Relaxed structures from a DFT study of the aqueous equilibrium [CoF3(H2O)3] ⇌ [CoF3(OH)(H2O)2]⁻ + H⁺

They can include metastable forms and fragments. Learned potentials proposed many of the starting structures.

A dissolved species (1 Co, 3 F, 6 H and 3 O atoms, singlet), relaxed in B3LYP-D4 in a continuum of water:
13
pbc="F F F"
Co 0.239 -0.105 -0.016
F 1.78 -1.057 0.212
F -0.509 -1.446 -1.038
F 0.876 1.286 1.008
O -1.393 0.934 -0.31
O 0.999 0.719 -1.589
O -0.534 -0.923 1.551
H 0.169 -1.135 2.193
H -2.104 0.353 -0.635
H 1.325 1.605 -1.343
H -1.727 1.335 0.512
H -0.918 -1.781 1.292
H 1.796 0.215 -1.837

A dissolved species (1 Co, 3 F, 6 H and 3 O atoms, singlet), relaxed in B3LYP-D4 in a continuum of water:
13
pbc="F F F"
Co 0.221 -0.14 0.027
F 1.592 -1.193 0.609
F -0.806 -1.609 -0.407
F 1.156 1.394 0.434
O -0.577 -0.151 1.785
O -1.232 0.988 -0.641
O 0.997 -0.121 -1.743
H 0.111 -0.276 2.464
H -1.153 -0.936 1.849
H -2.057 0.474 -0.697
H -1.418 1.733 -0.042
H 1.635 -0.855 -1.812
H 1.531 0.691 -1.827

A dissolved species (1 Co, 3 F, 6 H and 3 O atoms, singlet), relaxed in B3LYP-D4 in a continuum of water:
13
pbc="F F F"
Co 0.04 -0.198 -0.484
F -1.126 0.384 -1.767
F 0.002 -1.917 -1.102
F 1.512 0.222 -1.483
O -1.489 -0.639 0.662
O 1.231 -0.767 0.958
O 0.072 1.619 0.246
H -2.296 -0.657 0.117
H 2.144 -0.52 0.723
H -0.595 2.147 -0.231
H 1.234 -1.741 0.99
H 0.927 2.032 0.025
H -1.655 0.035 1.346

A dissolved species (1 Co, 3 F, 6 H and 3 O atoms, singlet), relaxed in B3LYP-D4 in a continuum of water:
13
pbc="F F F"
Co 0.302 0.109 -0.218
F 0.439 1.929 0.021
F 1.894 0.047 -1.108
F 0.065 -1.713 -0.392
O 1.232 -0.188 1.448
O -0.616 0.383 -1.901
O -1.413 0.172 0.721
H -1.498 0.776 -1.773
H -1.384 0.764 1.493
H 1.245 -1.148 1.62
H -1.654 -0.708 1.061
H -0.778 -0.488 -2.308
H 2.167 0.066 1.337

A dissolved species (1 Co, 3 F, 6 H and 3 O atoms, singlet), relaxed in B3LYP-D4 in a continuum of water:
13
pbc="F F F"
Co 0.423 0.02 0.23
F 1.808 1.074 -0.324
F 0.576 0.575 1.964
F 1.506 -1.428 0.493
O -1.127 -1.037 0.788
O 0.164 -0.625 -1.599
O -0.772 1.52 -0.16
H -0.22 2.306 -0.326
H -0.98 -1.983 0.61
H 0.293 0.08 -2.258
H 0.855 -1.287 -1.783
H -1.199 -0.965 1.758
H -1.327 1.75 0.607

A dissolved species (1 Co, 3 F, 6 H and 3 O atoms, singlet), relaxed in B3LYP-D4 in a continuum of water:
13
pbc="F F F"
Co -0.036 0.198 -0.315
F -0.395 1.338 -1.695
F 1.541 1.064 0.086
F -1.592 -0.74 -0.624
O 0.885 -0.986 -1.539
O 0.353 -1.036 1.153
O -0.96 1.389 0.889
H -0.303 2.007 1.261
H 1.534 -1.548 -1.078
H 0.23 -1.602 -1.915
H -0.465 -1.438 1.497
H 0.777 -0.591 1.909
H -1.57 1.945 0.37

A dissolved species (1 Co, 3 F, 4 H and 2 O atoms, singlet), relaxed in B3LYP-D4 in a continuum of water:
10
pbc="F F F"
Co -0.116 0.158 -0.032
F 0.331 0.963 1.536
F -0.766 -0.367 -1.647
F 0.908 -1.273 0.206
O 1.226 1.178 -0.919
O -1.653 -0.581 0.813
H 1.559 0.756 -1.732
H 2.003 1.36 -0.359
H -1.982 -1.391 0.381
H -1.511 -0.802 1.752

A dissolved species (1 Co, 3 F, 4 H and 2 O atoms, singlet), relaxed in B3LYP-D4 in a continuum of water:
10
pbc="F F F"
Co -0.005 0.038 0.046
F -0.001 -1.185 -1.24
F -1.675 0.671 -0.294
F 1.661 -0.339 0.669
O -0.745 -1.188 1.319
O 0.73 1.411 -1.047
H -1.614 -0.903 1.657
H -0.167 -1.326 2.092
H 0.19 1.615 -1.833
H 1.627 1.207 -1.369

A dissolved species (1 Co, 3 F, 6 H and 3 O atoms, quintet), relaxed in B3LYP-D4 in a continuum of water:
13
pbc="F F F"
Co -0.241 -0.453 -0.006
F 1.291 -0.533 -1.013
F -0.906 -2.165 -0.462
F -1.621 0.039 1.095
O 0.548 1.504 0.567
O 0.777 -1.279 1.651
O -1.287 0.397 -1.64
H 1.223 -2.119 1.451
H -1.028 1.316 -1.822
H -0.153 2.14 0.786
H 1.47 -0.693 2.001
H 1.072 1.926 -0.134
H -1.145 -0.082 -2.474

A dissolved species (1 Co, 3 F, 4 H and 2 O atoms, quintet), relaxed in B3LYP-D4 in a continuum of water:
10
pbc="F F F"
Co 0.052 0.092 -0.002
F 0.576 0.593 1.688
F -0.856 -1.417 -0.325
F 0.597 1.335 -1.224
O 1.878 -0.904 -0.228
O -1.718 1.169 0.265
H 2.037 -1.599 0.434
H 2.009 -1.329 -1.093
H -2.3 1.203 -0.514
H -2.275 0.857 0.998

A dissolved species (1 Co, 3 F, 6 H and 3 O atoms, quintet), relaxed in B3LYP-D4 in a continuum of water:
13
pbc="F F F"
Co 0.344 0.021 0.402
F 1.425 -0.139 1.948
F 0.287 1.85 0.363
F 0.012 -1.768 0.184
O 2.086 -0.041 -0.758
O -0.775 0.195 -1.469
O -1.448 0.099 1.581
H -1.287 1.019 -1.516
H 2.809 -0.521 -0.318
H -2.047 -0.64 1.384
H 1.982 -0.455 -1.631
H -1.424 -0.52 -1.574
H -1.965 0.903 1.405

A dissolved species (1 Co, 3 F, 4 H and 2 O atoms, quintet), relaxed in B3LYP-D4 in a continuum of water:
10
pbc="F F F"
Co 0.006 0.017 -0.009
F 0.507 0.529 1.644
F -0.912 -1.592 -0.042
F 0.245 0.782 -1.619
O 1.802 -1.049 -0.177
O -1.826 1.012 0.172
H 1.797 -1.715 -0.885
H 2.591 -0.502 -0.336
H -2.443 0.58 0.787
H -1.766 1.938 0.465

A dissolved species (1 Co, 3 F, 6 H and 3 O atoms, quintet), relaxed in B3LYP-D4 in a continuum of water:
13
pbc="F F F"
Co -0.386 -0.382 -0.049
F 1.163 -1.232 -0.538
F -1.626 0.774 0.64
F -1.514 -1.9 -0.148
O 0.147 -0.826 1.983
O -0.905 0.086 -2.022
O 0.879 1.401 -0.091
H 1.09 -1.044 2.071
H 1.815 1.196 0.068
H -1.05 -0.693 -2.586
H 0.003 -0.065 2.571
H -0.253 0.636 -2.488
H 0.636 2.05 0.59

A dissolved species (1 Co, 3 F, 4 H and 2 O atoms, quintet), relaxed in B3LYP-D4 in a continuum of water:
10
pbc="F F F"
Co 0.097 0.04 0.043
F -1.455 -0.807 -0.251
F 0.701 1.156 -1.303
F 1.23 0.007 1.459
O -0.892 1.663 0.918
O 1.182 -1.532 -0.809
H -1.399 1.448 1.721
H -1.518 2.113 0.324
H 0.973 -1.701 -1.744
H 1.079 -2.387 -0.357

A dissolved species (1 Co, 3 F, 6 H and 3 O atoms, quintet), relaxed in B3LYP-D4 in a continuum of water:
13
pbc="F F F"
Co 0.203 -0.359 -0.348
F 1.723 -0.523 0.658
F 0.771 -1.435 -1.797
F -1.384 0.187 -1.087
O -0.51 0.77 1.385
O -0.656 -2.056 0.528
O 1.089 1.387 -1.228
H 0.213 1.207 1.866
H 0.414 2.022 -1.523
H -1.002 -2.693 -0.12
H 1.648 1.878 -0.603
H -1.39 -1.87 1.138
H -1.119 1.483 1.131

A dissolved species (1 Co, 3 F, 6 H and 3 O atoms, singlet), relaxed in B3LYP-D4 in a continuum of water:
13
pbc="F F F"
Co 0.224 -0.131 0.031
F 1.604 -1.169 0.618
F -0.785 -1.611 -0.41
F 1.14 1.412 0.445
O -0.583 -0.151 1.785
O -1.24 0.978 -0.647
O 1.006 -0.102 -1.735
H 0.105 -0.23 2.471
H -1.122 -0.96 1.862
H -2.028 0.422 -0.785
H -1.506 1.666 -0.013
H 1.646 -0.835 -1.805
H 1.539 0.711 -1.816

A dissolved species (1 Co, 3 F, 6 H and 3 O atoms, singlet), relaxed in B3LYP-D4 in a continuum of water:
13
pbc="F F F"
Co 0.204 -0.163 0.016
F 1.579 -1.214 0.594
F -0.814 -1.634 -0.422
F 1.128 1.378 0.429
O -0.599 -0.185 1.772
O -1.243 0.974 -0.647
O 0.99 -0.135 -1.75
H 0.088 -0.266 2.458
H -1.139 -0.994 1.846
H -2.118 0.588 -0.465
H -1.229 1.837 -0.195
H 1.635 -0.864 -1.807
H 1.519 0.68 -1.828

A dissolved species with 12 outer waters (1 Co, 3 F, 30 H and 15 O atoms, quintet), relaxed in B3LYP-D4 in a continuum of water:
49
pbc="F F F"
Co 0.615 1.064 0.896
F 1.552 1.197 2.611
F 0.706 2.872 0.542
F 0.487 -0.801 1.057
O 2.457 0.835 -0.045
O -0.383 0.873 -0.939
O -1.215 1.294 1.828
H -0.868 1.703 -1.214
H 3.001 0.074 0.313
H -1.914 0.618 1.612
H 2.335 0.628 -1.002
H -1.062 0.149 -1.045
H -1.115 1.307 2.814
O -1.419 -2.705 1.528
H -1.414 -3.09 0.625
H -0.67 -2.074 1.5
O -1.094 -3.308 -1.215
H -0.134 -3.063 -1.252
H -1.198 -4.099 -1.764
O 1.451 -2.338 -0.985
H 1.155 -1.795 -0.223
H 1.62 -1.671 -1.68
O -3.058 -0.58 1.214
H -3.904 -0.592 1.687
H -2.594 -1.431 1.434
O -2.338 -0.869 -1.439
H -2.808 -0.785 -0.579
H -1.967 -1.784 -1.449
O 3.832 -1.283 0.832
H 3.316 -1.975 0.386
H 3.537 -1.3 1.777
O 1.666 0.05 -2.544
H 1.837 0.444 -3.412
H 0.809 0.417 -2.227
O -0.398 1.444 4.412
H 0.459 1.338 3.938
H -0.497 0.638 4.941
O 2.959 -0.933 3.4
H 2.334 -1.599 3.723
H 2.402 -0.155 3.155
O -2.715 0.937 -3.55
H -2.174 0.641 -4.298
H -2.605 0.239 -2.866
O -1.677 2.969 -1.956
H -0.838 3.376 -2.259
H -2.006 2.395 -2.685
O 0.978 3.891 -2.003
H 0.977 3.523 -1.094
H 1.579 3.315 -2.499

A dissolved species with 12 outer waters (1 Co, 3 F, 30 H and 15 O atoms, singlet), relaxed in B3LYP-D4 in a continuum of water:
49
pbc="F F F"
Co 1.398 0.148 -0.327
F 2.893 -0.766 0.349
F 0.664 -1.469 -0.883
F 2.151 1.769 0.221
O 0.52 0.013 1.376
O -0.082 1.112 -1.045
O 2.231 0.302 -2.07
H 0.973 -0.656 1.948
H -0.448 -0.271 1.304
H -0.881 0.533 -1.221
H -0.42 1.86 -0.452
H 3.093 -0.199 -2.093
H 2.456 1.257 -2.246
O 0.439 -3.473 0.929
H 1.018 -3.129 1.639
H 0.49 -2.77 0.243
O -1.082 3.048 0.413
H -0.448 3.164 1.158
H -1.897 2.652 0.798
O -3.378 1.702 1.198
H -3.92 1.933 1.967
H -2.989 0.813 1.387
O -4.299 1.446 -1.42
H -4.099 1.58 -0.464
H -5.205 1.104 -1.444
O -2.007 -0.657 1.196
H -2.125 -1.578 1.54
H -2.134 -0.713 0.217
O 4.432 -1.202 -1.752
H 4.085 -1.171 -0.831
H 5.268 -0.712 -1.729
O -2.025 -3.235 2.063
H -2.652 -3.816 1.607
H -1.146 -3.409 1.633
O 2.78 2.934 -2.09
H 2.065 3.481 -2.451
H 2.545 2.794 -1.146
O -2.244 -0.357 -1.475
H -2.012 -0.949 -2.223
H -3.037 0.188 -1.688
O 1.051 3.228 2.168
H 0.958 2.697 2.973
H 1.514 2.637 1.527
O -0.743 -1.952 -3.128
H -0.904 -2.906 -3.168
H -0.143 -1.825 -2.357
O 2.076 -1.875 2.58
H 2.666 -1.558 1.858
H 2.558 -1.75 3.411

A dissolved species (1 Co, 3 F, 5 H and 3 O atoms, charge -1, singlet), relaxed in B3LYP-D4 in a continuum of water:
12
pbc="F F F"
Co -0.228 -0.237 -0.21
F -1.223 1.333 -0.093
F 0.879 -1.736 -0.265
F -0.961 -0.644 -1.856
O 1.229 0.763 -1.178
O 0.628 0.29 1.49
O -1.521 -1.171 0.736
H 1.976 0.143 -1.261
H 0.922 0.905 -2.09
H 0.283 1.177 1.702
H 0.259 -0.29 2.18
H -2.243 -0.533 0.848

A dissolved species (1 Co, 3 F, 5 H and 3 O atoms, charge -1, singlet), relaxed in B3LYP-D4 in a continuum of water:
12
pbc="F F F"
Co 0.07 -0.374 0.013
F 0.112 -0.009 -1.811
F -0.547 -2.088 -0.292
F -0.018 -0.6 1.863
O 0.616 1.49 0.372
O 1.855 -0.88 -0.006
O -1.847 0.247 0.035
H 0.565 1.592 1.34
H 1.567 1.54 0.169
H 2.071 -0.958 -0.948
H -2.041 0.59 -0.855
H -2.402 -0.549 0.119

A dissolved species (1 Co, 3 F, 5 H and 3 O atoms, charge -1, singlet), relaxed in B3LYP-D4 in a continuum of water:
12
pbc="F F F"
Co -0.361 0.242 -0.118
F -2.095 -0.387 -0.12
F -0.708 1.502 1.253
F -0.727 1.492 -1.425
O 1.503 0.883 -0.062
O 0.096 -1.064 1.291
O 0.154 -1.046 -1.375
H 0.308 -1.884 0.807
H -0.675 -1.385 -1.746
H 1.707 1.315 -0.91
H 1.498 1.603 0.595
H -0.7 -1.271 1.811

A dissolved species (1 Co, 3 F, 5 H and 3 O atoms, charge -1, singlet), relaxed in B3LYP-D4 in a continuum of water:
12
pbc="F F F"
Co -0.036 -0.272 -0.111
F -0.134 -1.364 1.395
F 0.072 0.844 -1.598
F -0.24 -1.781 -1.225
O 0.156 1.223 1.001
O -1.971 -0.072 -0.045
O 1.898 -0.483 -0.186
H 0.254 1.968 0.389
H -2.136 0.737 0.473
H -2.316 -0.797 0.507
H 2.188 -0.154 -1.057
H 2.265 0.152 0.456

A dissolved species (1 Co, 3 F, 5 H and 3 O atoms, charge -1, singlet), relaxed in B3LYP-D4 in a continuum of water:
12
pbc="F F F"
Co -0.432 -0.318 -0.005
F 0.552 -0.385 -1.587
F -1.172 -1.979 -0.329
F -1.297 -0.177 1.637
O 0.457 1.412 0.354
O 1.11 -1.248 0.92
O -1.82 0.578 -0.846
H 1.76 -1.485 0.237
H -1.57 0.581 -1.783
H -0.227 2.101 0.279
H 1.585 -0.65 1.523
H 1.053 1.57 -0.4
